Relaxed crystal structures

Pt8Cu5Al2 (I4/m), relaxed in r2SCAN:
{"group": "I4/m", "cell": {"a": 6.041, "c": 11.432}, "sites": [["Cu", "2a", 0, 0, 0], ["Cu", "8h", 0.2077, 0.3997, 0], ["Al", "4e", 0, 0, 0.3198], ["Pt", "16i", 0.1927, 0.3891, 0.342]]}

Pt4Cu5Al (P4/m), relaxed in r2SCAN:
{"group": "P4/m", "cell": {"a": 6.173, "c": 3.472}, "sites": [["Al", "1a", 0, 0, 0], ["Cu", "4j", 0.2141, 0.4039, 0], ["Cu", "1d", 0.5, 0.5, 0.5], ["Pt", "4k", 0.3032, 0.0999, 0.5]]}

Cu2PtAl (F-43m), relaxed in PBE:
{"group": "F-43m", "cell": {"a": 5.997}, "sites": [["Al", "4a", 0, 0, 0], ["Cu", "4b", 0.5, 0.5, 0.5], ["Pt", "4c", 0.25, 0.25, 0.25], ["Cu", "4d", 0.75, 0.75, 0.75]]}

Pt2Cu3Al3 (Pn-3m), relaxed in r2SCAN:
{"group": "Pn-3m", "origin": 1, "cell": {"a": 5.987}, "sites": [["Cu", "2a", 0, 0, 0], ["Pt", "4b", 0.25, 0.25, 0.25], ["Cu", "4c", 0.75, 0.75, 0.75], ["Al", "6d", 0, 0.5, 0.5]]}

Pt3Cu3Al2 (Pn-3m), relaxed in PBE:
{"group": "Pn-3m", "origin": 1, "cell": {"a": 6.052}, "sites": [["Cu", "2a", 0, 0, 0], ["Al", "4b", 0.25, 0.25, 0.25], ["Cu", "4c", 0.75, 0.75, 0.75], ["Pt", "6d", 0, 0.5, 0.5]]}

Pt8Cu5Al2 (I-4), relaxed in r2SCAN:
{"group": "I-4", "cell": {"a": 6.108, "c": 11.167}, "sites": [["Cu", "2a", 0, 0, 0], ["Pt", "8g", 0.1972, 0.4006, -0.0027], ["Al", "4e", 0, 0, 0.3411], ["Pt", "8g", 0.2257, 0.4045, 0.326], ["Cu", "8g", 0.4023, 0.8071, 0.3317]]}

IrCu3Al4 (Im-3m), relaxed in r2SCAN:
{"group": "Im-3m", "cell": {"a": 5.937}, "sites": [["Ir", "2a", 0, 0, 0], ["Cu", "6b", 0, 0.5, 0.5], ["Al", "8c", 0.25, 0.25, 0.25]]}

IrCu3Al4 (P4/mmm), relaxed in r2SCAN:
{"group": "P4/mmm", "cell": {"a": 5.95, "c": 2.952}, "sites": [["Ir", "1a", 0, 0, 0], ["Cu", "1c", 0.5, 0.5, 0], ["Cu", "2f", 0, 0.5, 0], ["Al", "4k", 0.2515, 0.2515, 0.5]]}

OsCu3Al4 (Im-3m), relaxed in PBE:
{"group": "Im-3m", "cell": {"a": 5.989}, "sites": [["Os", "2a", 0, 0, 0], ["Cu", "6b", 0, 0.5, 0.5], ["Al", "8c", 0.25, 0.25, 0.25]]}

Ir2Cu5Al8 (P4/mmm), relaxed in r2SCAN:
{"group": "P4/mmm", "cell": {"a": 5.918, "c": 5.866}, "sites": [["Cu", "2f", 0, 0.5, 0], ["Cu", "1c", 0.5, 0.5, 0], ["Ir", "2e", 0, 0.5, 0.5], ["Cu", "1b", 0, 0, 0.5], ["Cu", "1d", 0.5, 0.5, 0.5], ["Al", "8r", 0.2454, 0.2454, 0.2437]]}

Pd3Cu3Al2 (Pn-3m), relaxed in r2SCAN:
{"group": "Pn-3m", "origin": 1, "cell": {"a": 5.969}, "sites": [["Cu", "2a", 0, 0, 0], ["Al", "4b", 0.25, 0.25, 0.25], ["Cu", "4c", 0.75, 0.75, 0.75], ["Pd", "6d", 0, 0.5, 0.5]]}

Pt3Cu9Al4 (P-43m), relaxed in PBE:
{"group": "P-43m", "cell": {"a": 5.963}, "sites": [["Cu", "1a", 0, 0, 0], ["Pt", "3c", 0, 0.5, 0.5], ["Cu", "1b", 0.5, 0.5, 0.5], ["Cu", "3d", 0.5, 0, 0], ["Al", "4e", 0.2498, 0.2498, 0.2498], ["Cu", "4e", 0.7614, 0.7614, 0.7614]]}

Hf3Cu10Al3 (Pm-3m), relaxed in r2SCAN:
{"group": "Pm-3m", "cell": {"a": 6.067}, "sites": [["Cu", "1a", 0, 0, 0], ["Hf", "3c", 0, 0.5, 0.5], ["Cu", "1b", 0.5, 0.5, 0.5], ["Al", "3d", 0.5, 0, 0], ["Cu", "8g", 0.2389, 0.2389, 0.2389]]}

RhCu3Al4 (Im-3m), relaxed in r2SCAN:
{"group": "Im-3m", "cell": {"a": 5.924}, "sites": [["Rh", "2a", 0, 0, 0], ["Cu", "6b", 0, 0.5, 0.5], ["Al", "8c", 0.25, 0.25, 0.25]]}
